Relaxed structures from a DFT study of interstitial S at the 1/2⟨111⟩ 71° mixed dislocation in W (Im-3m)

They can include metastable forms and reference structures, such as a clean host or a free molecule. Learned potentials proposed many of the starting structures, and made any amorphous part.

The defect in the dipole's cell (SW609), relaxed in PBEsol with the first 417 atoms held:
610
Lattice="37.532 0 -0.4553 1.2473 31.2353 0.4388 0 0 8.1959" pbc="T T T"
W 36.922 8.81 -0.157
W 33.022 10.916 -0.154
W 36.726 13.341 -0.213
W 33.29 2.059 -0.055
W 29.279 4.149 -0.1
W 21.42 4.219 -0.142
W 37.208 4.397 -0.07
W 25.363 6.362 -0.116
W 33.159 6.452 -0.11
W 17.566 6.561 -0.118
W 29.231 8.595 -0.12
W 21.526 8.669 -0.101
W 25.385 10.83 -0.106
W 17.797 11.057 -0.054
W 21.614 13.177 -0.065
W 37.399 0.061 0.01
W 13.908 8.953 -0.039
W 6.756 9.249 0.12
W 10.371 11.446 0.058
W 6.653 13.708 0.131
W 2.994 11.273 0.212
W 3.523 6.744 0.343
W 3.838 2.419 0.469
W 7.911 0.322 0.568
W 7.907 4.784 0.565
W 15.943 0.062 0.672
W 20.04 2.066 0.737
W 11.978 2.424 0.666
W 35.546 11.012 0.735
W 35.432 15.554 0.689
W 24.043 4.155 0.781
W 31.907 4.207 0.823
W 16.131 4.413 0.751
W 27.957 6.356 0.797
W 20.171 6.474 0.792
W 35.771 6.537 0.798
W 12.288 6.76 0.789
W 24.091 8.611 0.802
W 31.803 8.641 0.783
W 16.423 8.842 0.838
W 27.934 10.818 0.79
W 20.313 10.959 0.836
W 24.13 13.098 0.822
W 31.718 13.124 0.751
W 35.968 2.169 0.872
W 12.826 11.303 0.92
W 16.62 13.393 0.892
W 20.399 15.504 0.876
W 16.709 17.959 0.935
W 9.076 9.259 1.008
W 9.16 13.718 0.997
W 12.926 15.843 0.955
W 9.161 18.182 1.005
W 5.337 20.39 1.029
W 12.977 20.359 0.983
W 1.452 22.523 1.033
W 16.852 22.491 0.982
W 9.16 22.655 1.008
W 13.052 24.835 1.013
W 5.264 24.85 1.003
W 1.271 26.945 0.972
W 17.036 26.93 1.043
W 9.16 27.111 1.008
W 5.193 29.272 0.968
W 13.122 29.267 1.047
W 5.451 11.428 1.072
W 1.678 13.475 1.123
W 5.385 15.907 1.051
W 1.591 18.018 1.079
W 1.912 8.925 1.174
W 2.36 4.516 1.311
W 6.277 6.861 1.318
W 2.561 0.18 1.399
W 6.558 2.53 1.437
W 10.575 0.283 1.526
W 14.682 2.297 1.61
W 10.719 4.663 1.593
W 34.229 13.221 1.635
W 37.92 15.684 1.569
W 26.66 4.128 1.707
W 18.784 4.309 1.671
W 34.549 4.293 1.742
W 22.768 6.404 1.702
W 30.556 6.389 1.712
W 14.949 6.658 1.708
W 26.66 8.584 1.707
W 18.968 8.748 1.732
W 34.368 8.715 1.682
W 30.483 10.849 1.685
W 22.843 10.88 1.731
W 11.452 9.096 1.848
W 15.3 11.17 1.795
W 19.111 13.28 1.779
W 15.421 15.735 1.838
W 7.911 11.514 1.931
W 11.654 13.638 1.864
W 7.902 15.95 1.929
W 11.69 18.141 1.892
W 15.507 20.279 1.878
W 7.886 20.421 1.924
W 4.017 22.598 1.932
W 11.729 22.629 1.912
W 15.649 24.765 1.923
W 7.863 24.883 1.917
W 3.912 27.032 1.891
W 11.777 27.084 1.933
W 7.839 29.327 1.903
W 4.376 9.074 2.019
W 4.16 13.613 1.998
W 4.102 18.114 1.963
W 15.78 29.173 1.978
W 19.877 31.177 2.043
W 0.517 11.131 2.072
W 0.861 6.637 2.158
W 35.952 31.177 2.249
W 5.245 0.282 2.342
W 1.129 2.289 2.257
W 5.096 4.655 2.27
W 9.261 2.533 2.429
W 13.256 0.18 2.469
W 17.369 2.176 2.541
W 9.531 6.867 2.54
W 36.726 13.341 2.519
W 29.279 4.149 2.632
W 21.42 4.219 2.59
W 13.451 4.529 2.555
W 25.363 6.362 2.616
W 33.159 6.452 2.622
W 17.566 6.561 2.614
W 29.231 8.595 2.612
W 21.526 8.669 2.631
W 36.922 8.81 2.575
W 25.385 10.83 2.626
W 33.022 10.916 2.578
W 37.399 0.061 2.742
W 33.29 2.059 2.677
W 37.208 4.397 2.662
W 13.908 8.953 2.693
W 17.797 11.057 2.678
W 21.614 13.177 2.667
W 14.137 13.515 2.74
W 17.91 15.619 2.723
W 10.371 11.446 2.79
W 10.42 15.925 2.807
W 14.206 18.062 2.78
W 6.628 18.173 2.849
W 10.435 20.409 2.82
W 6.588 22.644 2.835
W 14.294 22.57 2.815
W 2.66 24.786 2.824
W 10.456 24.877 2.831
W 6.541 27.09 2.815
W 2.529 29.18 2.769
W 10.478 29.326 2.844
W 6.756 9.249 2.852
W 2.994 11.273 2.944
W 6.653 13.708 2.863
W 2.88 15.809 2.904
W 2.798 20.323 2.869
W 14.401 27.02 2.856
W 3.523 6.744 3.075
W 3.838 2.419 3.201
W 7.911 0.322 3.3
W 7.907 4.784 3.297
W 15.943 0.062 3.404
W 11.978 2.424 3.398
W 35.432 15.554 3.421
W 20.04 2.066 3.469
W 24.043 4.155 3.513
W 16.131 4.413 3.483
W 27.957 6.356 3.529
W 20.171 6.474 3.524
W 35.771 6.537 3.53
W 12.288 6.76 3.521
W 24.091 8.611 3.534
W 31.803 8.641 3.515
W 27.934 10.818 3.522
W 35.546 11.012 3.467
W 31.718 13.124 3.483
W 35.968 2.169 3.604
W 31.907 4.207 3.555
W 16.423 8.842 3.57
W 20.313 10.959 3.568
W 24.13 13.098 3.554
W 16.62 13.393 3.624
W 20.399 15.504 3.608
W 9.076 9.259 3.741
W 12.826 11.303 3.652
W 9.16 13.718 3.729
W 12.926 15.843 3.687
W 16.709 17.959 3.667
W 9.161 18.182 3.737
W 12.977 20.359 3.715
W 16.852 22.491 3.714
W 9.16 22.655 3.74
W 13.052 24.835 3.745
W 5.264 24.85 3.735
W 1.271 26.945 3.704
W 9.16 27.111 3.74
W 5.193 29.272 3.7
W 5.451 11.428 3.804
W 5.385 15.907 3.783
W 1.591 18.018 3.811
W 5.337 20.39 3.761
W 1.452 22.523 3.765
W 17.036 26.93 3.775
W 13.122 29.267 3.779
W 1.912 8.925 3.906
W 1.678 13.475 3.855
W 2.36 4.516 4.043
W 6.277 6.861 4.05
W 2.561 0.18 4.131
W 6.558 2.53 4.169
W 10.576 0.283 4.258
W 14.682 2.297 4.342
W 10.719 4.663 4.325
W 37.92 15.684 4.301
W 26.66 4.128 4.439
W 18.784 4.309 4.403
W 22.768 6.404 4.434
W 30.556 6.389 4.444
W 14.949 6.658 4.44
W 26.66 8.584 4.439
W 34.368 8.715 4.414
W 30.483 10.849 4.417
W 34.229 13.221 4.367
W 34.549 4.293 4.474
W 18.968 8.748 4.464
W 22.843 10.88 4.463
W 15.3 11.17 4.526
W 19.111 13.28 4.511
W 11.452 9.096 4.58
W 11.655 13.638 4.596
W 15.421 15.735 4.57
W 11.69 18.141 4.624
W 15.507 20.279 4.61
W 11.729 22.629 4.644
W 7.863 24.883 4.649
W 3.912 27.032 4.623
W 7.839 29.327 4.635
W 7.911 11.514 4.663
W 4.16 13.613 4.73
W 7.902 15.95 4.661
W 4.102 18.114 4.695
W 7.886 20.421 4.656
W 4.017 22.598 4.664
W 15.649 24.765 4.655
W 11.777 27.084 4.665
W 15.78 29.173 4.71
W 4.376 9.074 4.751
W 0.517 11.131 4.804
W 19.877 31.177 4.775
W 0.861 6.637 4.89
W 1.129 2.289 4.989
W 5.096 4.655 5.002
W 35.952 31.177 4.981
W 5.245 0.282 5.074
W 13.256 0.18 5.201
W 9.261 2.533 5.161
W 17.369 2.176 5.273
W 21.42 4.219 5.322
W 13.451 4.529 5.287
W 25.363 6.362 5.348
W 17.566 6.561 5.346
W 9.53 6.866 5.272
W 29.231 8.595 5.344
W 36.922 8.81 5.307
W 33.022 10.916 5.31
W 36.726 13.341 5.251
W 33.29 2.059 5.409
W 29.279 4.149 5.364
W 37.207 4.397 5.394
W 33.159 6.452 5.354
W 21.526 8.669 5.363
W 13.908 8.953 5.425
W 25.385 10.83 5.358
W 17.797 11.057 5.41
W 21.614 13.177 5.399
W 37.399 0.061 5.474
W 10.371 11.446 5.522
W 14.137 13.515 5.472
W 17.91 15.619 5.455
W 10.42 15.925 5.539
W 14.206 18.062 5.511
W 14.294 22.57 5.547
W 6.541 27.09 5.547
W 2.529 29.18 5.501
W 6.756 9.249 5.584
W 6.653 13.708 5.595
W 2.88 15.809 5.636
W 6.628 18.173 5.581
W 2.798 20.323 5.601
W 10.435 20.409 5.552
W 6.588 22.644 5.567
W 2.66 24.786 5.556
W 10.456 24.877 5.563
W 14.401 27.02 5.588
W 10.478 29.326 5.576
W 2.994 11.273 5.676
W 3.523 6.744 5.807
W 3.838 2.419 5.933
W 7.911 0.322 6.032
W 7.907 4.784 6.029
W 15.943 0.062 6.136
W 11.978 2.424 6.13
W 20.04 2.066 6.201
W 24.043 4.155 6.245
W 16.131 4.413 6.215
W 31.803 8.641 6.246
W 35.546 11.012 6.199
W 31.718 13.124 6.215
W 35.432 15.554 6.153
W 35.968 2.169 6.336
W 31.907 4.207 6.287
W 27.957 6.356 6.261
W 20.171 6.474 6.256
W 35.771 6.537 6.262
W 12.288 6.76 6.253
W 24.091 8.611 6.266
W 16.423 8.842 6.302
W 27.934 10.818 6.254
W 20.313 10.959 6.3
W 24.13 13.098 6.286
W 20.399 15.504 6.34
W 12.826 11.303 6.384
W 16.62 13.393 6.356
W 12.926 15.843 6.419
W 16.709 17.959 6.399
W 12.977 20.359 6.447
W 16.852 22.491 6.446
W 1.271 26.945 6.436
W 5.193 29.272 6.432
W 9.076 9.26 6.472
W 5.451 11.428 6.536
W 9.16 13.718 6.46
W 5.385 15.907 6.515
W 1.591 18.018 6.543
W 9.161 18.182 6.469
W 5.337 20.39 6.493
W 1.452 22.523 6.497
W 9.16 22.655 6.472
W 13.052 24.835 6.477
W 5.264 24.85 6.467
W 17.036 26.93 6.507
W 9.16 27.111 6.472
W 13.122 29.267 6.511
W 1.912 8.925 6.638
W 1.678 13.475 6.587
W 2.36 4.516 6.775
W 6.277 6.861 6.782
W 2.561 0.18 6.863
W 6.558 2.53 6.901
W 10.575 0.283 6.99
W 37.92 15.684 7.033
W 14.682 2.297 7.074
W 18.784 4.309 7.135
W 10.719 4.663 7.057
W 34.368 8.715 7.146
W 30.483 10.849 7.149
W 34.229 13.221 7.099
W 26.66 4.128 7.171
W 34.549 4.293 7.206
W 22.768 6.404 7.166
W 30.556 6.389 7.176
W 14.949 6.658 7.172
W 26.66 8.584 7.171
W 18.968 8.748 7.196
W 22.843 10.88 7.195
W 19.111 13.28 7.243
W 11.452 9.096 7.312
W 15.3 11.17 7.259
W 11.654 13.638 7.328
W 15.421 15.735 7.302
W 15.507 20.279 7.342
W 7.911 11.514 7.395
W 7.902 15.95 7.393
W 4.102 18.114 7.427
W 11.69 18.141 7.356
W 7.886 20.421 7.388
W 4.017 22.598 7.396
W 11.729 22.629 7.376
W 15.649 24.765 7.387
W 7.863 24.883 7.381
W 3.912 27.032 7.355
W 11.777 27.084 7.397
W 15.78 29.173 7.442
W 7.839 29.327 7.367
W 4.376 9.074 7.483
W 0.517 11.131 7.536
W 4.16 13.613 7.462
W 19.877 31.177 7.507
W 0.861 6.637 7.622
W 1.129 2.289 7.721
W 5.096 4.655 7.734
W 35.952 31.177 7.713
W 5.245 0.282 7.806
W 13.256 0.18 7.933
W 9.261 2.532 7.893
W 17.369 2.176 8.005
W 13.451 4.529 8.019
W 9.531 6.866 8.004
W 14.137 13.515 8.204
W 17.91 15.619 8.187
W 14.206 18.062 8.244
W 2.529 29.18 8.234
W 10.42 15.925 8.271
W 6.628 18.173 8.313
W 2.798 20.323 8.333
W 10.435 20.409 8.284
W 6.588 22.644 8.299
W 14.294 22.57 8.279
W 2.66 24.786 8.288
W 10.456 24.877 8.295
W 14.401 27.02 8.32
W 6.541 27.09 8.279
W 10.478 29.326 8.308
W 2.88 15.809 8.368
W 25.344 1.909 -0.129
W 29.192 13.065 -0.136
W 26.235 24.372 0.167
W 22.336 26.726 0.162
W 22.562 31.066 0.248
W 26.56 28.694 0.29
W 30.572 30.954 0.373
W 30.774 26.607 0.453
W 34.703 28.961 0.455
W 35.313 20.101 0.636
W 34.995 24.604 0.552
W 31.661 17.626 0.71
W 31.465 22.169 0.662
W 27.978 1.909 0.813
W 27.919 15.289 0.783
W 27.908 19.719 0.775
W 24.164 17.597 0.851
W 20.508 20.063 0.923
W 24.346 22.145 0.888
W 20.835 24.583 1.011
W 25.061 26.583 1.124
W 21.127 28.953 1.108
W 25.248 30.951 1.191
W 29.261 28.694 1.276
W 33.262 31.067 1.314
W 29.649 24.375 1.393
W 33.493 26.737 1.401
W 37.391 29.076 1.387
W 37.812 20.222 1.522
W 33.934 22.308 1.524
W 37.594 24.701 1.459
W 34.145 17.759 1.587
W 30.372 19.819 1.633
W 22.701 1.972 1.668
W 30.624 1.967 1.747
W 26.659 13.055 1.709
W 30.436 15.329 1.66
W 26.659 17.519 1.714
W 26.744 21.965 1.696
W 22.893 15.391 1.759
W 19.198 17.843 1.822
W 22.983 19.93 1.798
W 19.381 22.391 1.877
W 23.453 24.475 1.914
W 19.674 26.834 1.964
W 27.934 26.448 2.129
W 23.829 28.824 2.055
W 27.909 30.908 2.15
W 32.001 28.84 2.244
W 36.163 26.849 2.329
W 36.446 22.423 2.411
W 32.398 24.491 2.351
W 32.94 15.428 2.54
W 36.629 17.893 2.47
W 32.838 19.956 2.491
W 25.343 1.909 2.603
W 29.192 13.065 2.596
W 25.401 15.311 2.639
W 29.17 17.53 2.578
W 29.096 21.968 2.559
W 21.68 17.719 2.706
W 25.44 19.788 2.659
W 18.017 20.178 2.77
W 21.878 22.279 2.758
W 26.07 24.331 2.841
W 18.242 24.678 2.834
W 22.334 26.722 2.892
W 18.445 29.068 2.906
W 26.556 28.686 3.021
W 22.562 31.065 2.979
W 30.573 30.955 3.105
W 30.792 26.621 3.163
W 34.706 28.962 3.186
W 35.003 24.602 3.283
W 31.663 17.624 3.442
W 35.315 20.098 3.368
W 31.497 22.137 3.392
W 27.979 1.909 3.545
W 27.919 15.287 3.515
W 27.911 19.715 3.505
W 24.163 17.593 3.581
W 24.319 22.129 3.609
W 20.508 20.062 3.654
W 20.831 24.581 3.739
W 21.126 28.951 3.839
W 25.04 26.59 3.858
W 25.248 30.951 3.923
W 29.264 28.695 4.011
W 33.261 31.066 4.048
W 30.017 24.323 4.143
W 33.504 26.738 4.132
W 37.392 29.076 4.119
W 37.596 24.701 4.191
W 34.145 17.759 4.321
W 37.812 20.222 4.254
W 33.947 22.302 4.26
W 22.701 1.971 4.399
W 26.659 13.056 4.441
W 30.436 15.331 4.393
W 26.659 17.516 4.446
W 30.374 19.81 4.371
S 27.791 24.014 4.403
W 30.624 1.967 4.479
W 22.893 15.391 4.491
W 22.976 19.923 4.529
W 26.69 21.914 4.455
W 19.197 17.842 4.554
W 19.38 22.392 4.611
W 23.423 24.47 4.652
W 19.671 26.833 4.696
W 23.826 28.826 4.785
W 27.911 26.424 4.896
W 27.91 30.907 4.88
W 31.997 28.829 4.979
W 36.45 22.421 5.146
W 32.452 24.485 5.121
W 36.164 26.85 5.062
W 36.629 17.893 5.203
W 32.838 19.96 5.226
W 25.343 1.91 5.334
W 29.192 13.065 5.328
W 32.94 15.429 5.273
W 29.168 17.53 5.31
W 29.085 21.978 5.295
W 25.401 15.31 5.371
W 21.679 17.718 5.438
W 25.432 19.769 5.391
W 18.017 20.178 5.501
W 21.879 22.276 5.493
W 18.239 24.678 5.566
W 22.332 26.719 5.63
W 18.445 29.067 5.638
W 25.902 24.344 5.73
W 22.563 31.064 5.711
W 26.562 28.693 5.754
W 30.573 30.952 5.836
W 30.775 26.593 5.913
W 34.704 28.959 5.92
W 35.006 24.603 6.025
W 35.313 20.101 6.102
W 31.48 22.164 6.13
W 27.919 15.287 6.248
W 31.661 17.627 6.176
W 27.902 19.717 6.243
W 27.979 1.908 6.277
W 24.161 17.59 6.318
W 24.326 22.114 6.346
W 20.508 20.061 6.387
W 20.833 24.58 6.475
W 25.036 26.621 6.609
W 21.125 28.953 6.57
W 29.267 28.692 6.742
W 25.246 30.955 6.654
W 33.26 31.065 6.779
W 29.709 24.357 6.929
W 37.596 24.701 6.924
W 33.494 26.737 6.873
W 37.391 29.075 6.851
W 37.812 20.222 6.986
W 33.936 22.309 6.995
W 22.701 1.972 7.132
W 30.435 15.33 7.124
W 34.145 17.76 7.052
W 30.372 19.819 7.09
W 30.624 1.968 7.21
W 26.659 13.056 7.173
W 22.893 15.391 7.223
W 26.66 17.519 7.179
W 26.719 21.965 7.183
W 19.198 17.842 7.286
W 22.98 19.925 7.266
W 19.383 22.392 7.343
W 23.439 24.472 7.41
W 19.673 26.832 7.429
W 23.826 28.831 7.523
W 27.922 26.42 7.62
W 27.91 30.906 7.611
W 31.995 28.831 7.708
W 32.348 24.497 7.836
W 36.162 26.85 7.795
W 36.629 17.893 7.934
W 36.447 22.422 7.878
W 32.94 15.428 8.003
W 29.169 17.532 8.043
W 32.832 19.964 7.957
W 29.065 21.998 8.028
W 25.4 15.309 8.104
W 25.44 19.791 8.124
W 21.68 17.719 8.172
W 18.017 20.178 8.233
W 21.889 22.278 8.227
W 18.242 24.678 8.297
W 18.446 29.067 8.369

The defect in the perfect supercell (SW216), relaxed in PBEsol with the first 30 atoms held:
217
Lattice="20.6059 0 -0.9107 11.5908 20.0759 0 0 0 8.1959" pbc="T T T"
W 11.591 11.153 0
W 23.182 13.384 0
W 10.303 8.923 0.911
W 6.439 11.153 0.911
W 14.167 11.153 0.911
W 18.03 13.384 0.911
W 25.757 13.384 0.911
W 21.894 15.615 0.911
W 9.015 11.153 1.821
W 20.606 13.384 1.821
W 11.591 11.153 2.732
W 23.182 13.384 2.732
W 10.303 8.923 3.643
W 6.439 11.153 3.643
W 14.167 11.153 3.643
W 18.03 13.384 3.643
W 25.757 13.384 3.643
W 21.894 15.615 3.643
W 9.015 11.153 4.553
W 20.606 13.384 4.553
W 11.591 11.153 5.464
W 23.182 13.384 5.464
W 10.303 8.923 6.375
W 6.439 11.153 6.375
W 14.167 11.153 6.375
W 18.03 13.384 6.375
W 25.757 13.384 6.375
W 21.894 15.615 6.375
W 9.015 11.153 7.285
W 20.606 13.384 7.285
W 3.992 2.23 0.003
W 11.577 2.231 0.004
W 7.746 4.47 -0.006
W 15.411 4.479 0.022
W 11.586 6.7 0.003
W 19.308 6.719 0.01
W 7.731 8.928 -0.003
W 15.451 8.932 0.005
W 23.183 8.93 -0.006
W 19.318 11.159 0.001
W 7.727 13.38 0.002
W 15.454 13.381 -0.001
W 11.591 15.606 0
W 19.322 15.609 -0.003
W 27.041 15.605 0.006
W 15.47 17.826 -0.01
W 23.177 17.838 0.003
W 11.592 20.002 0.001
W 19.337 20.068 -0.006
W 27.002 20.059 0.023
W 18.864 2.23 0.289
W 6.487 2.23 0.909
W 14.129 2.231 0.925
W 2.623 4.479 0.878
W 10.304 4.468 0.912
W 6.449 6.702 0.902
W 14.153 6.707 0.921
W 21.899 6.697 0.906
W 18.026 8.935 0.918
W 21.894 11.157 0.91
W 10.303 13.379 0.912
W 14.168 15.607 0.905
W 10.294 17.817 0.921
W 18.04 17.835 0.903
W 25.744 17.83 0.921
W 14.216 20.059 0.879
W 21.895 20.07 0.912
W 17.963 4.54 0.963
W 29.556 19.997 0.964
W 1.356 2.233 1.839
W 9.028 2.231 1.817
W 5.18 4.474 1.809
W 12.863 4.47 1.831
W 20.583 4.475 1.838
W 9.02 6.699 1.818
W 16.722 6.723 1.843
W 5.156 8.93 1.815
W 12.875 8.929 1.824
W 20.605 8.929 1.822
W 16.743 11.157 1.823
W 24.47 11.157 1.819
W 12.879 13.381 1.821
W 9.01 15.601 1.83
W 16.746 15.607 1.815
W 24.465 15.608 1.825
W 12.883 17.841 1.817
W 20.61 17.838 1.818
W 28.313 17.814 1.843
W 16.772 20.063 1.809
W 24.453 20.069 1.831
W 32.174 20.06 1.837
W 16.64 2.23 1.896
W 3.909 2.23 2.713
W 11.583 2.231 2.737
W 7.741 4.47 2.725
W 3.872 6.704 2.715
W 11.586 6.699 2.736
W 19.316 6.704 2.746
W 7.731 8.927 2.729
W 15.449 8.932 2.74
W 23.183 8.93 2.724
W 19.318 11.157 2.733
W 7.727 13.379 2.735
W 15.454 13.38 2.73
W 11.59 15.608 2.732
W 19.321 15.61 2.729
W 27.038 15.605 2.741
W 15.463 17.834 2.716
W 23.178 17.839 2.735
W 19.333 20.067 2.726
W 19.294 2.232 2.814
W 15.425 4.477 2.756
W 27.016 20.06 2.757
W 6.477 2.231 3.626
W 2.6 4.478 3.606
W 10.303 4.466 3.643
W 6.452 6.705 3.632
W 21.898 6.705 3.629
W 21.894 11.158 3.641
W 10.303 13.38 3.644
W 14.168 15.609 3.634
W 18.043 17.832 3.633
W 14.191 20.06 3.604
W 21.894 20.072 3.643
W 14.129 2.23 3.661
W 18.006 4.476 3.682
W 14.154 6.705 3.653
W 18.029 8.928 3.652
W 10.299 17.832 3.657
W 25.745 17.832 3.654
W 29.597 20.059 3.681
W 1.312 2.229 4.472
W 9.024 2.231 4.55
W 5.181 4.477 4.53
W 20.629 4.476 4.539
W 5.158 8.932 4.545
W 16.748 15.605 4.546
W 12.881 17.833 4.54
W 16.773 20.06 4.53
W 16.697 2.231 4.574
W 12.864 4.47 4.56
W 9.019 6.699 4.551
W 16.734 6.703 4.57
W 12.876 8.928 4.557
W 20.607 8.929 4.554
W 16.743 11.157 4.556
W 24.469 11.158 4.551
W 12.879 13.38 4.552
W 9.014 15.607 4.562
W 24.466 15.61 4.557
W 20.61 17.838 4.551
W 28.325 17.833 4.571
W 24.456 20.068 4.561
W 3.967 2.231 5.391
W 19.25 2.228 5.447
W 3.884 6.723 5.444
W 15.475 17.814 5.443
W 11.614 20.062 5.448
W 11.578 2.231 5.469
W 7.744 4.469 5.455
W 15.425 4.474 5.478
W 11.587 6.699 5.468
W 19.314 6.696 5.469
W 7.731 8.929 5.461
W 15.451 8.93 5.471
W 23.187 8.935 5.456
W 19.318 11.156 5.465
W 7.726 13.38 5.467
W 15.454 13.38 5.463
W 11.592 15.608 5.464
W 19.322 15.608 5.462
W 27.041 15.607 5.471
W 23.177 17.838 5.468
W 30.904 17.84 5.469
W 19.334 20.068 5.455
W 27.017 20.064 5.478
W 2.641 4.54 6.322
W 14.234 19.997 6.323
W 6.478 2.23 6.362
W 14.119 2.232 6.377
W 10.302 4.467 6.374
W 17.982 4.478 6.407
W 6.453 6.707 6.365
W 14.157 6.702 6.383
W 21.903 6.72 6.365
W 18.029 8.93 6.381
W 21.894 11.158 6.373
W 10.303 13.38 6.375
W 14.171 15.602 6.367
W 18.044 17.83 6.365
W 25.748 17.835 6.384
W 21.893 20.07 6.375
W 29.574 20.058 6.408
W 1.742 2.23 6.997
W 9.029 2.23 7.282
W 16.614 2.231 7.283
S 20.606 2.231 7.286
W 5.195 4.478 7.264
W 12.86 4.47 7.292
W 20.605 4.535 7.286
W 9.02 6.699 7.283
W 16.727 6.71 7.296
W 5.156 8.932 7.28
W 12.875 8.928 7.289
W 20.606 8.931 7.286
W 16.743 11.156 7.287
W 24.47 11.157 7.284
W 12.879 13.378 7.285
W 9.014 15.607 7.292
W 16.746 15.605 7.281
W 24.466 15.61 7.289
W 12.889 17.818 7.276
W 20.611 17.838 7.284
W 28.318 17.826 7.297
W 16.786 20.058 7.264
W 24.451 20.067 7.292
W 3.879 6.711 8.185
